Relaxed structures: amorphous SiO2/HfO2 with an oxide layer of 75% Bi and 25% Th

Each slab has the added oxide between SiO2 below and HfO2 above. Learned potentials melted, quenched and relaxed it. DFT then relaxed only its middle, for up to 12 steps.

A slab (Bi6Hf24O109Si24Th2), relaxed in r2SCAN:
165
Lattice="10.5 0 0 0 10.5 0 0 0 30" pbc="T T F"
O 3.696 0.195 5.398
O 1.957 2.213 5.436
O 0.95 10.071 5.485
O 6.264 9.827 5.598
O 7.103 7.134 5.771
O 8.821 9.131 5.781
Si 2.177 0.62 5.858
O 6.562 4.452 5.866
O 9.173 5.46 5.862
O 1.336 4.87 5.952
O 0.394 7.495 6.113
O 3.919 3.954 6.21
Si 7.304 8.705 6.226
Si 5.102 0.3 6.254
Si 2.313 3.588 6.302
Si 7.601 5.665 6.308
Si 10.387 9.056 6.269
O 5.554 1.892 6.374
Si 0.138 5.901 6.463
Si 5.445 3.518 6.668
O 2.238 0.575 7.466
O 4.855 10.169 7.739
O 2.057 3.175 7.849
O 6.982 8.707 7.84
O 10.259 9.547 7.812
O 7.612 5.646 7.931
O 0.058 5.784 8.077
O 5.776 3.847 8.258
Si 1.889 1.726 8.534
O 4.657 7.613 8.644
Si 5.565 8.991 8.604
O 2.273 6.528 8.816
O 0.335 1.472 8.93
Si 6.919 4.729 9.062
Si 10.296 10.442 9.14
Si 0.82 6.124 9.453
Si 3.432 7.276 9.597
O 2.904 1.635 9.783
O 7.95 3.709 9.848
O 8.78 10.366 9.783
O 2.835 8.703 9.943
O 5.521 9.617 10.056
O 6.164 5.577 10.212
O 0.071 7.356 10.33
O 1.1 4.893 10.397
O 0.878 10.111 10.379
O 4.109 3.907 10.561
Si 3.595 2.442 11.013
O 3.873 6.502 10.97
Si 4.866 5.215 11.111
Si 2.203 9.5 11.147
O 4.958 1.569 11.347
Si 8.462 3.136 11.313
Si 8.194 10.451 11.339
Si 5.176 10.46 11.382
O 8.146 1.551 11.58
O 10.035 3.151 11.576
Si 10.365 8.088 11.794
O 3.615 10.027 11.895
O 9.194 9.276 11.986
O 6.682 10.122 12.03
O 2.511 2.603 12.206
O 1.371 8.65 12.282
O 7.707 4.07 12.403
Bi 1.058 4.211 12.387
O 5.237 4.994 12.665
O 9.963 6.97 12.9
Si 6.665 4.713 13.462
O 7.113 6.185 13.981
O 0.429 2.999 14.386
Bi 3.101 6.997 14.384
Bi 8.623 7.599 14.425
O 6.483 3.686 14.686
Bi 1.326 1.134 14.764
O 10.343 10.023 14.988
O 3.401 8.822 15.373
O 4.451 5.935 15.585
O 1.839 6.063 15.793
O 9.338 6.216 15.762
O 5.018 0.401 16.016
O 8.176 0.721 16.022
Si 9.651 0.19 16.346
Th 6.513 2.137 16.328
Th 10.364 4.331 16.26
Si 4.558 9.406 16.384
O 0.29 1.385 16.58
O 5.787 8.358 16.685
Bi 6.303 5.967 16.788
O 8.454 3.405 17.09
O 1.877 3.761 17.189
O 5.002 3.852 17.214
Hf 3.254 5.306 17.189
O 9.625 9.663 17.625
O 3.836 9.378 17.912
Bi 1.47 8.571 18.071
O 4.801 6.424 18.244
O 2.393 6.7 18.545
O 10.333 4.606 18.702
O 6.726 1.983 18.785
O 7.152 7.199 18.8
O 10.309 7.464 18.907
Hf 5.364 8.436 18.928
O 6.917 9.739 18.864
O 3.353 1.983 18.976
O 10.341 2.093 19.043
O 6.86 4.516 18.973
O 3.335 4.452 19.118
Hf 8.616 8.58 19.139
Hf 1.59 3.292 19.217
Hf 8.618 3.397 19.176
Hf 5.091 3.409 19.321
O 1.545 10.075 19.819
Hf 6.813 0.668 20.349
O 4.962 10.014 20.332
Hf 3.318 0.649 20.398
Hf 6.894 5.912 20.449
Hf 3.286 6.04 20.418
Hf 10.45 6.028 20.39
Hf 10.41 0.744 20.464
O 8.793 10.064 20.475
O 8.693 4.852 20.632
O 1.52 4.729 20.667
O 5.064 7.377 20.735
O 8.491 2.058 20.829
O 5.121 4.824 20.777
O 1.621 1.965 20.921
O 5.147 2.003 20.884
O 1.646 7.271 20.95
O 8.595 7.378 20.884
O 3.346 0.911 22.53
O 6.851 0.911 22.53
O 10.349 0.911 22.531
O 3.354 6.162 22.53
O 6.855 6.161 22.527
O 10.351 6.16 22.529
O 3.355 3.438 22.73
O 6.856 3.44 22.727
O 10.354 3.439 22.728
O 3.354 8.69 22.724
O 6.852 8.689 22.722
O 10.354 8.688 22.725
Hf 1.603 2.327 23.016
Hf 5.106 2.329 23.015
Hf 8.604 2.326 23.016
Hf 1.604 7.578 23.012
Hf 5.103 7.577 23.01
Hf 8.603 7.577 23.009
Hf 3.355 4.913 24.117
Hf 6.856 4.916 24.115
Hf 10.354 4.913 24.116
Hf 3.352 10.164 24.115
Hf 6.852 10.161 24.114
Hf 10.352 10.163 24.115
O 1.601 0.958 24.489
O 5.1 0.96 24.486
O 8.602 0.96 24.491
O 1.603 3.767 24.544
O 5.107 3.769 24.541
O 8.605 3.77 24.541
O 1.605 6.208 24.485
O 5.106 6.209 24.484
O 8.603 6.212 24.488
O 1.603 9.018 24.537
O 5.103 9.017 24.538
O 8.601 9.018 24.534

A slab (Bi6Hf24O109Si24Th2), relaxed in r2SCAN:
165
Lattice="10.5 0 0 0 10.5 0 0 0 30" pbc="T T F"
O 8.274 3.358 5.312
O 6.327 1.685 5.394
O 5.627 4.313 5.628
O 10.084 5.055 5.721
O 4.597 10.316 5.754
O 1.891 0.118 5.853
Si 6.782 3.162 5.884
O 0.167 2.249 6.027
Si 9.652 3.538 6.168
O 1.067 7.062 6.174
O 9.02 7.674 6.194
O 9.786 10.264 6.153
Si 5.993 0.391 6.322
O 7.184 9.766 6.256
O 3.271 8.268 6.393
O 3.303 5.57 6.469
Si 10.114 6.482 6.532
Si 3.222 9.884 6.474
Si 0.534 0.724 6.556
Si 8.67 9.215 6.684
Si 4.653 4.762 6.893
Si 2.508 6.942 6.886
O 6.888 3.154 7.512
O 4.352 3.371 7.73
O 5.704 0.952 7.845
O 9.363 3.619 7.751
O 5.41 5.811 7.859
O 3.261 10.345 8.026
O 9.987 6.098 8.124
O 0.81 0.624 8.185
Si 5.638 2.513 8.318
O 8.748 9.251 8.306
O 2.224 7.022 8.478
Si 9.175 4.836 8.79
O 6.569 7.898 8.804
Si 2.168 0.381 9.075
O 7.698 5.417 9.054
Si 6.348 6.304 9.059
Si 7.693 8.904 9.494
O 2.576 1.941 9.677
O 2.586 4.87 9.823
O 5.745 2.195 9.887
O 7.103 10.332 9.935
Si 2.387 6.504 9.989
O 9.846 4.354 10.136
O 2.127 9.864 10.32
O 5.541 5.769 10.382
Si 2.616 3.364 10.542
Si 5.979 0.739 10.632
O 3.49 7.6 10.637
O 8.266 8.17 10.835
O 4.689 10.258 10.778
O 1.106 6.645 10.967
Si 3.421 9.222 11.107
O 4.037 3.564 11.342
O 1.266 3.259 11.512
Si 10.23 3.836 11.594
Si 5.248 4.69 11.588
O 6.682 3.953 11.812
O 6.642 1.315 12.029
O 9.061 2.779 12.061
Si 7.452 2.71 12.46
Si 0.549 6.505 12.493
Si 8.573 8.295 12.451
O 10.203 5.096 12.622
O 10.084 7.78 12.722
O 3.317 9.153 12.686
O 4.838 5.506 12.893
O 8.35 9.817 12.938
O 7.628 7.307 13.357
O 1.721 6.454 13.582
Th 3.849 7.279 13.797
O 7.36 2.631 14.071
Bi 7.11 0.117 14.423
O 5.686 8.294 14.769
Si 7.137 7.55 14.918
O 3.892 0.757 15.291
O 8.875 0.952 15.424
Bi 2.353 2.21 15.601
Bi 8.972 3.048 15.642
O 8.052 8.757 15.615
O 3.856 5.703 15.747
O 7.03 6.164 15.743
O 2.717 8.032 15.71
O 1.438 0.185 16.139
Bi 1.789 6.242 16.426
Bi 9.879 9.799 16.633
Th 5.522 4.71 16.696
Bi 3.297 9.846 16.68
O 0.438 2.652 16.913
O 3.834 2.991 16.991
O 7.323 3.071 16.962
O 0.371 7.833 17.126
O 2.413 6.349 18.585
O 5.623 6.44 18.643
O 2.241 1.176 18.701
O 9.081 1.221 18.667
O 5.625 1.305 18.791
O 5.61 3.83 18.839
O 9.054 9.04 18.828
O 2.082 3.708 18.929
O 9.161 3.755 18.919
O 9.015 6.548 18.892
O 5.604 8.951 18.921
Hf 0.378 2.518 18.956
O 2.151 8.889 19.014
Hf 3.849 2.453 19.071
Hf 7.4 2.467 19.051
Hf 0.257 7.759 19.146
Hf 3.923 7.732 19.301
Hf 7.338 7.69 19.256
Hf 2.149 5.094 20.333
Hf 5.629 5.114 20.411
Hf 9.151 5.105 20.372
Hf 2.122 10.426 20.362
Hf 5.626 10.447 20.356
Hf 9.12 10.453 20.357
O 0.379 1.049 20.453
O 0.466 6.265 20.461
O 3.874 1.024 20.612
O 7.39 1.044 20.581
O 3.9 6.312 20.672
O 7.285 6.3 20.677
O 0.371 3.788 20.825
O 3.9 3.76 20.781
O 7.343 3.757 20.764
O 0.294 9.036 20.806
O 7.396 9.005 20.813
O 3.903 9.014 20.854
O 2.122 4.916 22.491
O 5.623 4.92 22.492
O 9.114 4.92 22.493
O 2.121 10.165 22.486
O 5.622 10.168 22.488
O 9.113 10.169 22.487
O 2.125 2.39 22.682
O 5.626 2.392 22.687
O 9.124 2.393 22.685
O 2.124 7.639 22.684
O 5.624 7.641 22.688
O 9.123 7.642 22.685
Hf 0.375 3.505 22.973
Hf 3.875 3.505 22.973
Hf 7.374 3.51 22.976
Hf 0.375 8.753 22.969
Hf 3.876 8.754 22.97
Hf 7.374 8.759 22.973
Hf 2.125 0.917 24.069
Hf 5.625 0.919 24.073
Hf 9.123 0.92 24.071
Hf 2.124 6.168 24.073
Hf 5.625 6.169 24.077
Hf 9.123 6.17 24.076
O 0.373 4.874 24.444
O 3.874 4.874 24.447
O 0.372 10.124 24.439
O 3.873 10.123 24.441
O 7.372 10.125 24.449
O 0.376 2.065 24.498
O 3.874 2.064 24.499
O 7.375 2.067 24.5
O 7.372 4.876 24.455
O 0.375 7.316 24.499
O 3.874 7.316 24.501
O 7.375 7.318 24.502

A slab (Bi6Hf24O109Si24Th2), relaxed in r2SCAN:
165
Lattice="10.5 0 0 0 10.5 0 0 0 30" pbc="T T F"
O 10.432 10.447 5.203
O 2.629 0.649 5.304
O 0.204 5.222 5.301
O 7.85 9.579 5.326
O 2.8 4.302 5.421
O 0.784 2.546 5.482
O 5.471 4.987 5.533
O 8.093 5.905 5.492
O 6.049 7.687 5.686
O 9.876 7.841 5.655
O 5.212 10.276 5.7
Si 1.084 0.961 5.785
Si 1.238 4.073 5.882
Si 9.383 9.387 5.896
O 4.524 2.376 6.016
Si 6.55 6.152 5.999
Si 9.622 6.257 6.002
Si 4.257 4.004 6.116
Si 6.425 9.243 6.084
Si 4.026 0.804 6.173
O 1.032 0.646 7.372
O 1.184 4.244 7.494
O 9.28 9.691 7.501
O 6.723 6.075 7.594
O 9.85 6.064 7.62
O 3.598 0.367 7.706
O 4.113 4.438 7.673
O 6.734 9.429 7.686
Si 8.024 10.09 8.45
Si 2.177 0.593 8.495
O 7.815 1.216 8.54
Si 0.467 5.274 8.514
O 5.628 2.714 8.82
Si 4.735 4.021 9.088
Si 6.594 6.305 9.158
O 1.631 6.026 9.353
O 1.482 9.895 9.385
O 2.334 1.825 9.486
Si 7.005 2.197 9.544
O 10.167 4.532 9.725
O 5.605 5.179 9.744
O 8.057 6.071 9.743
O 5.929 7.675 9.665
O 3.338 8.273 9.745
O 8.209 9.527 9.95
O 7.871 3.478 9.953
O 3.644 3.826 10.31
Si 8.732 4.746 10.382
Si 2.13 8.992 10.516
Si 4.668 7.953 10.627
O 6.664 1.423 10.901
Si 2.888 2.452 10.867
O 5.012 9.386 11.343
Bi 2.35 5.57 11.431
O 1.264 7.886 11.368
O 4.049 1.519 11.522
Si 8.298 9.205 11.522
O 4.17 6.771 11.652
O 2.556 10.023 11.721
O 1.742 3 11.813
O 7.932 7.673 11.832
O 8.708 5.069 11.973
O 9.862 9.448 12.004
Si 4.087 0.007 12.14
O 8.924 1.813 12.283
Si 7.408 1.294 12.356
O 7.444 10.143 12.518
Si 0.348 8.326 12.696
Si 8.532 6.482 12.797
O 10.07 6.986 13.134
Th 0.421 1.266 13.166
O 6.464 1.927 13.478
O 4.564 10.31 13.653
O 1.117 9.086 13.828
Bi 5.778 4.466 13.934
O 2.385 1.502 14.005
O 2.966 5.027 14.007
O 7.564 6.35 14.038
Bi 5.329 8.013 14.05
O 0.222 3.071 14.488
O 3.374 8.007 14.79
Hf 2.386 3.279 14.945
O 4.573 3.109 15.133
O 5.144 6.091 15.331
O 0.323 0.427 15.382
O 7.268 3.88 15.352
Th 5.686 1.085 15.484
O 8.365 1.183 15.456
Hf 2.134 9.511 15.64
O 6.201 9.05 15.704
Hf 3.074 6.196 15.881
Bi 9.147 3.169 15.983
O 9.153 9.115 16.032
Si 9.453 0.185 16.241
O 1.553 4.858 16.164
O 3.627 0.215 16.297
Bi 7.724 7.746 16.555
O 2.527 2.56 16.846
O 2.122 7.732 16.855
Bi 6.01 4.451 17.35
O 1.368 9.986 17.417
O 6.309 2.166 17.507
O 9.406 0.771 17.757
O 3.505 5.286 17.759
Hf 1.755 4.042 18.098
O 7.896 5.074 18.075
Hf 2.613 0.906 18.172
O 7.398 8.716 18.443
O 0.02 4.758 18.708
O 10.36 7.972 18.719
O 3.729 9.392 18.702
O 1.08 2.179 18.768
Hf 1.808 8.479 18.787
O 5.281 6.878 18.989
O 4.139 1.532 19.215
Hf 5.462 8.781 19.329
Hf 5.911 2.023 19.512
O 5.541 4.006 19.495
Hf 9.904 1.482 19.591
Hf 8.918 4.918 19.739
Hf 4.067 5.478 19.827
Hf 8.969 8.62 19.802
O 8.518 2.908 19.926
O 2.68 3.888 19.897
O 2.43 6.889 19.902
O 6.424 0.072 19.993
O 1.54 10.331 19.955
O 8.218 6.846 20.382
O 9.028 10.466 20.466
O 5.629 8.588 21.374
O 0.331 5.216 21.534
O 5.454 5.642 21.509
O 0.366 1.797 21.581
O 0.266 8.492 21.552
O 5.699 1.782 21.726
O 2.965 5.286 21.728
O 2.887 8.748 21.669
O 2.904 1.629 21.814
Hf 2.064 3.493 21.956
O 8.159 4.986 22.018
Hf 1.858 6.948 21.974
Hf 1.776 10.444 22.039
Hf 6.891 10.442 21.962
Hf 7.1 6.812 22.145
O 8.135 8.838 22.189
O 8.21 1.354 22.614
Hf 7.012 3.291 23.104
Hf 4.374 8.72 23.083
Hf 9.738 5.172 23.202
Hf 4.494 5.421 23.237
Hf 9.796 8.513 23.24
Hf 4.426 1.534 23.336
Hf 9.971 1.834 23.335
O 3.651 3.498 23.406
O 0.735 3.497 23.482
O 0.544 6.924 23.544
O 5.723 7.25 23.519
O 5.67 10.257 23.532
O 3.231 7.038 23.573
O 3.12 10.381 23.645
O 8.604 6.864 23.663
O 0.143 10.409 23.688
O 8.822 3.444 24.044
O 6.183 4.777 24.023
O 5.952 2.224 24.344

A slab (Bi6Hf24O109Si24Th2), relaxed in r2SCAN:
165
Lattice="10.5 0 0 0 10.5 0 0 0 30" pbc="T T F"
O 8.019 7.15 5.428
O 6.321 9.27 5.534
O 5.318 6.712 5.68
O 4.869 4.063 5.821
O 8.17 0.663 5.883
Si 6.573 7.713 6.006
O 5.598 1.404 6.055
O 0.346 6.641 6.075
O 3.066 2.214 6.233
Si 6.651 0.181 6.32
O 2.818 5.676 6.327
Si 4.449 5.534 6.421
O 0.367 1.914 6.471
Si 9.285 6.987 6.467
Si 4.62 2.615 6.553
Si 9.27 1.555 6.748
O 8.524 3.012 6.652
O 1.88 10.378 6.798
Si 1.857 1.486 7.03
Si 1.638 6.504 7.077
O 9.398 8.479 7.119
O 8.886 5.684 7.349
O 2.342 7.92 7.397
O 6.735 7.722 7.626
Si 8.494 4.187 7.765
O 6.513 10.289 7.918
O 4.791 5.529 8.016
Si 1.972 9.331 8.032
O 9.37 0.597 8.072
O 4.869 2.918 8.155
Si 9.541 9.507 8.375
O 7.057 4.287 8.466
O 1.124 5.967 8.544
O 2.27 1.735 8.618
Si 6.81 8.898 8.736
O 9.59 3.572 8.793
Si 5.484 4.293 8.81
O 0.569 9.319 8.868
O 3.149 9.835 9.024
O 8.343 9.021 9.356
Si 2.827 0.753 9.806
O 5.917 8.543 9.981
Si 1.401 5.726 10.13
Si 9.422 3.96 10.375
O 5.311 4.567 10.388
O 4.239 1.174 10.47
O 2.81 5.055 10.564
O 8.284 5.044 10.713
O 0.354 4.653 10.774
O 1.605 0.654 10.883
O 1.294 7.17 10.866
O 9.097 2.572 11.11
O 6.911 0.833 11.19
O 4.28 7.056 11.213
Si 4.225 5.431 11.265
Si 5.404 8.213 11.48
Si 5.306 0.734 11.637
O 9.477 0.218 11.865
Si 8.306 1.392 11.907
Bi 8.436 6.772 11.933
O 4.928 9.677 12.036
Si 0.607 0.21 12.083
Si 1.171 7.619 12.447
O 6.432 7.532 12.506
O 1.036 9.215 12.527
O 5.089 1.772 12.84
O 4.469 4.885 12.776
O 10.388 6.796 12.985
O 0.874 1.264 13.283
O 7.835 2.028 13.323
O 2.34 6.98 13.389
O 8.242 5.223 13.493
Th 6.133 3.493 13.708
Bi 1.465 4.925 13.756
Bi 4.443 6.726 14.765
Si 1.049 1.465 14.865
Si 8.9 5.622 14.953
O 1.616 2.97 15.095
O 0.032 5.424 15.239
O 8.404 7.099 15.297
O 5.811 5.149 15.411
O 2.941 5.221 15.384
O 4.809 2.62 15.546
O 1.978 0.372 15.612
O 10.158 1.342 15.75
O 8.372 4.461 15.986
O 0.027 8.591 16.23
Bi 6.076 0.858 16.305
O 6.77 9.091 16.457
Bi 3.167 3.424 16.632
O 4.177 7.467 16.719
Hf 8.592 8.294 16.89
O 7.173 2.518 17.041
Hf 0.648 10.286 17.039
Hf 6.625 4.62 17.188
Bi 1.062 6.647 17.192
Th 9.578 2.892 17.488
O 6.835 6.538 17.821
O 9.205 10.178 17.833
O 9.508 6.78 17.919
Hf 5.589 8.187 17.861
O 0.988 1.659 18.043
O 0.945 4.583 18.008
O 5.185 0.048 18.097
O 4.874 4.381 18.176
O 8.227 4.455 18.721
O 1.513 9.611 18.71
O 7.533 8.523 19.01
O 8.53 1.774 19.336
O 1.443 6.915 19.399
Hf 8.346 6.637 19.626
O 4.652 8.401 19.614
Hf 8.527 10.198 19.808
O 2.81 3.146 19.874
Hf 1.379 1.633 19.961
Hf 1.279 4.873 20.033
O 0.067 3.141 20.144
Hf 4.573 4.142 20.148
Hf 4.842 10.231 20.07
O 9.646 8.338 20.243
Hf 1.043 8.632 20.319
O 6.164 2.939 20.394
Hf 8.033 3.401 20.412
O 6.698 0.197 20.638
O 10.387 0.304 20.634
O 3.033 0.461 20.635
O 6.822 5.628 20.622
O 9.941 5.667 20.649
O 3.177 5.539 20.687
O 1.365 4.364 22.274
O 4.861 4.365 22.277
O 8.37 4.368 22.276
O 1.361 9.615 22.269
O 4.87 9.616 22.27
O 8.365 9.617 22.269
O 1.369 1.643 22.457
O 4.864 1.644 22.462
O 8.366 1.643 22.463
O 1.366 6.889 22.467
O 4.865 6.891 22.465
O 8.364 6.892 22.465
Hf 3.115 0.526 22.748
Hf 10.117 0.524 22.749
Hf 6.615 0.526 22.751
Hf 3.115 5.772 22.759
Hf 6.614 5.776 22.756
Hf 10.115 5.773 22.759
Hf 1.368 3.108 23.855
Hf 4.864 3.108 23.858
Hf 8.368 3.108 23.856
Hf 1.365 8.359 23.854
Hf 4.866 8.36 23.853
Hf 8.365 8.363 23.854
O 3.111 4.399 24.233
O 6.616 4.402 24.227
O 10.12 4.401 24.233
O 3.113 9.649 24.216
O 6.617 9.655 24.225
O 10.114 9.653 24.224
O 3.115 1.956 24.282
O 6.615 1.962 24.279
O 10.119 1.959 24.276
O 3.118 7.209 24.285
O 6.614 7.212 24.282
O 10.114 7.211 24.282

A slab (Bi6Hf24O109Si24Th2), relaxed in r2SCAN:
165
Lattice="10.5 0 0 0 10.5 0 0 0 30" pbc="T T F"
O 5.676 0.878 5.294
O 5.989 3.707 5.426
O 4.788 8.552 5.51
O 7.83 5.786 5.701
O 5.156 6.067 6.056
O -0.001 6.681 6.148
Si 5.198 10.013 6.113
Si 5.959 2.256 6.176
Si 6.423 5.077 6.202
O 2.629 6.923 6.188
Si 4.192 7.309 6.416
O 8.448 8.192 6.549
O 2.158 2.069 6.57
O 1.403 4.589 6.565
Si 8.938 6.659 6.556
O 8.978 0.225 6.784
O 7.445 2.252 6.799
O 3.774 10.405 6.782
Si 1.363 6.176 6.888
O 10.113 2.678 7.092
O 6.44 9.789 7.134
O 4.737 2.256 7.276
Si 1.163 3.161 7.252
Si 8.029 9.513 7.342
Si 3.377 1.341 7.366
Si 8.837 1.728 7.396
O 6.666 4.734 7.796
O 4.245 7.67 8.013
O 8.926 6.031 8.066
O 1.363 6.406 8.516
O 6.693 7.176 8.637
O 1.645 3.34 8.807
Si 7.486 5.762 8.75
O 2.813 1.052 8.863
O 8.643 1.626 9.004
O 8.263 9.516 8.952
Si 5.213 7.354 9.254
Si 2.414 2.36 9.828
Si 8.454 0.278 9.931
O 4.698 5.957 9.996
Si 1.608 7.033 9.963
O 7.707 5.104 10.174
O 2.853 8.072 10.174
O 3.637 3.405 10.278
O 5.538 8.483 10.49
O 0.325 7.836 10.587
O 7.028 0.33 10.744
Si 3.588 4.977 10.726
O 2.099 5.638 10.651
O 9.7 10.359 10.915
O 1.534 1.838 11.034
O 9.372 3.258 11.335
Si 6.065 9.733 11.448
Si 8.379 4.511 11.513
Si 0.052 9.107 11.615
O 4.585 10.356 11.905
O 1.521 9.68 12.124
O 9.208 5.729 12.204
Bi 3.28 8.573 12.152
O 3.745 5.002 12.348
O 7.09 4.152 12.448
Bi 0.196 2.216 12.628
O 6.795 9.347 12.859
O 9.818 8.644 12.962
O 1.21 5.774 13.149
O 1.988 3.209 13.285
Si 2.498 4.732 13.387
Si 10.127 5.477 13.501
Bi 4.144 1.292 13.733
Si 6.328 4.651 13.761
O 5.751 6.166 13.807
O 9.901 4.024 14.159
O 5.372 3.423 14.296
Si 6.875 9.915 14.409
O 6.031 0.803 14.534
O 9.739 6.507 14.718
Bi 0.597 8.186 14.674
O 3.057 5.094 14.821
O 3.369 10.161 14.869
O 8.366 10.235 14.986
O 7.266 4.781 15.143
O 6.117 8.795 15.337
Hf 5.973 6.728 15.723
Hf 5.921 3.39 16.284
O 4.138 7.469 16.395
O 10.204 9.009 16.406
Th 9.329 4.823 16.502
O 1.136 6.87 16.536
Si 9.008 10.156 16.522
O 0.814 4.008 16.749
O 5.134 5.149 16.719
Bi 4.315 9.511 16.707
Th 2.781 5.366 16.93
O 9.741 1.026 17.002
O 4.393 2.356 16.974
O 7.585 6.721 16.967
O 7.697 2.917 17.055
O 7.865 9.66 17.518
Bi 0.75 2.051 18.123
Hf 0.782 7.764 18.261
O 2.257 9.148 18.386
O 9.816 6.028 18.57
Hf 7.788 7.815 18.632
O 6.039 3.792 18.84
O 2.842 3.932 18.758
O 9.533 3.31 18.864
O 5.988 8.595 18.88
Hf 4.308 2.52 19.009
O 9.626 8.618 19.009
Hf 7.616 2.424 19.07
O 1.962 6.419 19.116
O 5.86 1.19 19.236
O 3.062 1.145 19.482
O 0.557 0.741 19.898
O 7.646 6.179 20
O 8.125 0.83 20.135
Hf 9.494 4.867 20.206
Hf 2.438 9.965 20.242
O 4.419 6.172 20.298
Hf 6.128 9.975 20.284
Hf 2.711 5.092 20.396
Hf 6.008 5.108 20.415
Hf 9.597 10.026 20.435
O 7.815 3.666 20.782
O 0.805 4.216 20.811
O 7.781 8.877 20.844
O 4.28 9.314 20.844
O 4.332 3.614 20.866
O 0.843 8.839 20.904
O 2.56 4.913 22.492
O 6.058 4.917 22.491
O 9.551 4.917 22.492
O 2.559 10.164 22.492
O 6.059 10.167 22.493
O 9.552 10.168 22.494
O 2.564 2.388 22.684
O 6.064 2.39 22.689
O 9.563 2.392 22.689
O 2.565 7.638 22.685
O 6.065 7.641 22.69
O 9.562 7.642 22.689
Hf 0.814 3.504 22.976
Hf 4.314 3.505 22.976
Hf 7.812 3.507 22.979
Hf 0.814 8.754 22.977
Hf 4.315 8.755 22.977
Hf 7.812 8.758 22.981
Hf 2.564 0.918 24.076
Hf 6.064 0.92 24.079
Hf 9.563 0.921 24.078
Hf 2.564 6.168 24.075
Hf 6.064 6.168 24.078
Hf 9.563 6.171 24.077
O 0.81 4.875 24.444
O 4.313 4.874 24.448
O 0.81 10.125 24.446
O 4.314 10.125 24.449
O 0.816 2.066 24.502
O 4.312 2.067 24.503
O 7.815 2.07 24.505
O 7.809 4.878 24.451
O 0.816 7.316 24.502
O 4.313 7.316 24.503
O 7.815 7.319 24.505
O 7.809 10.128 24.453
